Relaxed structures: In0.5Ga0.5Sb/In0.875Ga0.125As0.4375Sb0.5625 on InP0.375Sb0.625(110)

Each layer is strained to the substrate's lattice, and an alloy is one quasirandom cell.

Bulk In0.5Ga0.5Sb, strained in its (110) plane (8 Ga, 8 In and 16 Sb atoms), relaxed in r2SCAN+rVV10:
32
Lattice="8.8897 0 0 0 12.572 0 0 0 8.962" pbc="T T T"
Sb 6.665 4.594 1.013
Sb 2.321 10.997 1.019
Sb 2.221 4.71 1.123
In 4.483 6.339 1.087
In 8.849 6.338 1.08
Sb 6.57 10.896 1.123
Ga 4.481 12.514 1.086
In 8.858 12.534 1.088
Sb 4.447 1.353 3.357
In 2.263 3.099 3.401
In 6.629 3.099 3.395
Sb 8.785 7.958 3.359
In 2.255 9.479 3.392
Ga 6.632 9.477 3.395
Sb 0.001 1.464 3.468
Sb 4.549 7.852 3.462
Sb 2.329 4.826 5.603
Ga 4.484 6.346 5.64
In 8.855 6.339 5.638
Sb 6.665 10.997 5.603
Ga 4.475 12.523 5.631
Ga 8.855 12.53 5.637
Sb 6.563 4.71 5.707
Sb 2.22 11.097 5.7
Sb 8.79 1.57 7.736
Sb 4.447 7.961 7.743
Sb 4.542 1.459 7.84
In 2.257 3.1 7.805
Ga 6.628 3.088 7.803
Sb 0.003 8.067 7.84
Ga 2.257 9.493 7.806
Ga 6.638 9.486 7.812

Bulk In0.875Ga0.125As0.4375Sb0.5625, strained in its (110) plane (7 As, 2 Ga, 14 In and 9 Sb atoms), relaxed in r2SCAN+rVV10:
32
Lattice="8.8897 0 0 0 12.572 0 0 0 8.8857" pbc="T T T"
In 4.358 12.451 1.15
As 2.208 4.779 1.16
As 6.686 4.754 1.17
In 4.461 6.218 1.236
In 8.879 6.246 1.217
Sb 6.699 10.849 1.249
As 2.19 10.937 1.189
In 0.084 12.535 1.227
In 6.775 3.142 3.246
As 0.039 1.624 3.284
Sb 4.413 1.652 3.305
In 2.119 3.259 3.331
As 4.519 7.883 3.301
Ga 6.689 9.192 3.348
In 2.213 9.293 3.276
As 8.831 7.802 3.394
In 8.872 0.091 5.426
Ga 0.079 6.325 5.42
In 4.353 6.31 5.425
Sb 6.692 10.888 5.407
In 4.473 0.01 5.533
Sb 6.768 4.814 5.508
As 2.102 4.857 5.472
Sb 2.206 10.981 5.522
In 2.188 3.388 7.749
Sb 0.041 7.712 7.695
Sb 0.019 1.595 7.808
Sb 4.413 1.633 7.812
Sb 4.407 7.801 7.803
In 6.706 9.371 7.753
In 6.683 3.275 7.874
In 2.182 9.485 7.881

A superlattice of the two layers (14 As, 20 Ga, 44 In and 50 Sb atoms), relaxed in r2SCAN:
128
Lattice="8.8897 0 0 0 12.572 0 0 0 35.6954" pbc="T T T"
Sb 2.224 4.686 1.124
In 8.874 6.327 1.131
Ga 4.456 0.024 1.166
In 8.879 0.035 1.182
Sb 6.666 4.656 1.199
In 4.459 6.336 1.207
Sb 6.576 10.996 1.216
Sb 2.315 11.061 1.165
In 2.27 3.119 3.442
Sb 8.788 8.023 3.366
Sb 4.449 1.381 3.46
In 6.623 3.124 3.534
Sb 4.549 7.91 3.54
In 2.258 9.527 3.513
Ga 6.631 9.544 3.466
Sb 0 1.511 3.571
Sb 2.325 4.878 5.632
Ga 4.481 6.399 5.717
In 8.851 6.397 5.655
Sb 6.667 11.031 5.694
Ga 4.475 12.552 5.724
Ga 8.856 12.565 5.732
Sb 6.562 4.768 5.81
Sb 2.219 11.136 5.816
Sb 8.793 1.62 7.821
Sb 4.444 7.998 7.832
Sb 4.539 1.517 7.904
Ga 6.632 3.14 7.9
In 2.254 3.165 7.857
Sb 0.003 8.091 7.891
Ga 2.251 9.523 7.911
Ga 6.64 9.513 7.89
In 8.86 0.006 10.132
Sb 6.666 4.636 10.078
In 4.48 6.375 10.136
In 8.85 6.382 10.111
Sb 6.573 10.939 10.148
Sb 2.319 11.034 10.079
Ga 4.478 12.55 10.089
Sb 2.218 4.747 10.165
Sb 4.451 1.385 12.35
In 2.268 3.126 12.448
Sb 8.786 8.009 12.391
Ga 6.633 9.532 12.427
Sb 0.001 1.499 12.516
In 6.628 3.134 12.457
Sb 4.552 7.9 12.504
In 2.257 9.528 12.463
Ga 4.476 0.018 14.627
Sb 6.667 11.042 14.642
Ga 8.86 0.019 14.7
Sb 2.333 4.853 14.652
Ga 4.478 6.39 14.678
In 8.867 6.365 14.651
Sb 6.567 4.752 14.762
Sb 2.225 11.144 14.78
Sb 4.533 1.568 16.79
Sb 8.806 1.623 16.818
Sb 4.435 7.966 16.804
Ga 6.661 9.453 16.794
In 2.246 3.221 16.938
Ga 6.646 3.189 16.916
Sb 0.019 8.032 16.888
Ga 2.236 9.528 16.893
As 6.687 4.664 18.903
In 4.486 6.207 19.04
As 2.203 10.866 18.962
In 4.376 12.379 19.005
As 2.208 4.786 19.078
In 8.855 6.24 19.075
Sb 6.69 10.77 19.085
In 0.069 12.471 19.058
In 6.779 3.11 21.044
As 0.043 1.578 21.115
Sb 4.407 1.623 21.134
As 4.524 7.82 21.15
In 2.211 9.241 21.081
In 2.112 3.239 21.222
Ga 6.69 9.128 21.197
As 8.826 7.74 21.282
Sb 6.687 10.853 23.239
In 8.872 0.051 23.26
Sb 6.77 4.76 23.331
Ga 0.074 6.282 23.306
In 4.355 6.257 23.277
Sb 2.207 10.936 23.328
As 2.098 4.815 23.364
In 4.469 12.551 23.37
Sb 0.019 1.543 25.648
In 2.188 3.333 25.615
Sb 0.032 7.687 25.561
Sb 4.411 7.767 25.643
In 6.699 9.352 25.6
Sb 4.41 1.577 25.674
In 6.68 3.219 25.7
In 2.185 9.451 25.7
As 2.209 4.741 27.888
As 6.682 4.704 27.877
As 2.193 10.898 27.899
In 4.357 12.421 27.922
In 4.463 6.178 27.959
In 8.873 6.2 27.951
Sb 6.695 10.815 27.994
In 0.083 12.493 27.957
As 0.039 1.588 30.009
In 6.771 3.1 29.96
As 4.519 7.836 30.03
In 2.215 9.246 29.978
Sb 4.41 1.609 30.103
In 2.118 3.226 30.052
As 8.829 7.759 30.121
Ga 6.685 9.146 30.084
In 8.867 0.029 32.133
Sb 6.692 10.837 32.15
As 2.102 4.832 32.183
Sb 6.769 4.781 32.214
Ga 0.07 6.308 32.161
In 4.361 6.27 32.159
Sb 2.201 10.93 32.216
In 4.472 12.511 32.329
In 2.206 3.278 34.378
Sb 0.018 7.739 34.415
Sb 0.011 1.544 34.497
In 6.666 3.181 34.523
Sb 4.43 7.795 34.522
Sb 4.423 1.527 34.646
In 2.204 9.448 34.577
In 6.687 9.416 34.562
